Relaxed surfaces of BO5Mg2CNH2 (C2)

Miller indices refer to the conventional cell with roughly a = 8.6 Å, b = 4.9 Å, c = 8.2 Å, beta = 114.7°. A slab's termination, or an adsorbate's site, needn't be the most stable one. Unless it was free, the lattice is the bulk crystal's, which may come from another functional.

A (100) slab (3 B, 3 C, 6 H, 6 Mg, 3 N and 15 O atoms), relaxed in r2SCAN+rVV10:
36
Lattice="4.9235 0 0 0 8.3299 0 0 0 23.8972" pbc="T T F"
O 2.88 0.289 7.442
H 0.378 0.171 7.583
Mg 2.468 2.121 7.61
O 0.645 2.554 7.585
N 0.869 7.648 7.815
C 2.213 7.579 7.772
H 0.304 6.837 8.015
O 2.805 6.496 8.057
B 0 3.447 8.358
O 3.533 3.464 8.401
Mg 2.495 4.931 9.111
O 0.642 4.377 9.174
Mg 0.005 4.511 11.013
O 3.096 5.153 10.963
H 2.628 2.521 11.841
O 0.208 2.769 11.788
N 3.16 1.672 11.949
C 4.512 1.672 11.949
O 1.051 5.837 11.949
B 2.423 5.837 11.949
O 0.208 0.576 12.109
H 2.628 0.824 12.057
O 3.096 6.521 12.934
Mg 0.005 7.164 12.884
O 0.642 7.297 14.723
Mg 2.495 6.744 14.787
B 0 8.227 15.539
O 3.533 8.211 15.496
O 2.805 5.178 15.84
H 0.304 4.838 15.882
N 0.869 4.027 16.082
C 2.213 4.096 16.125
O 0.645 0.791 16.312
Mg 2.468 1.223 16.288
H 0.378 3.174 16.314
O 2.88 3.055 16.455
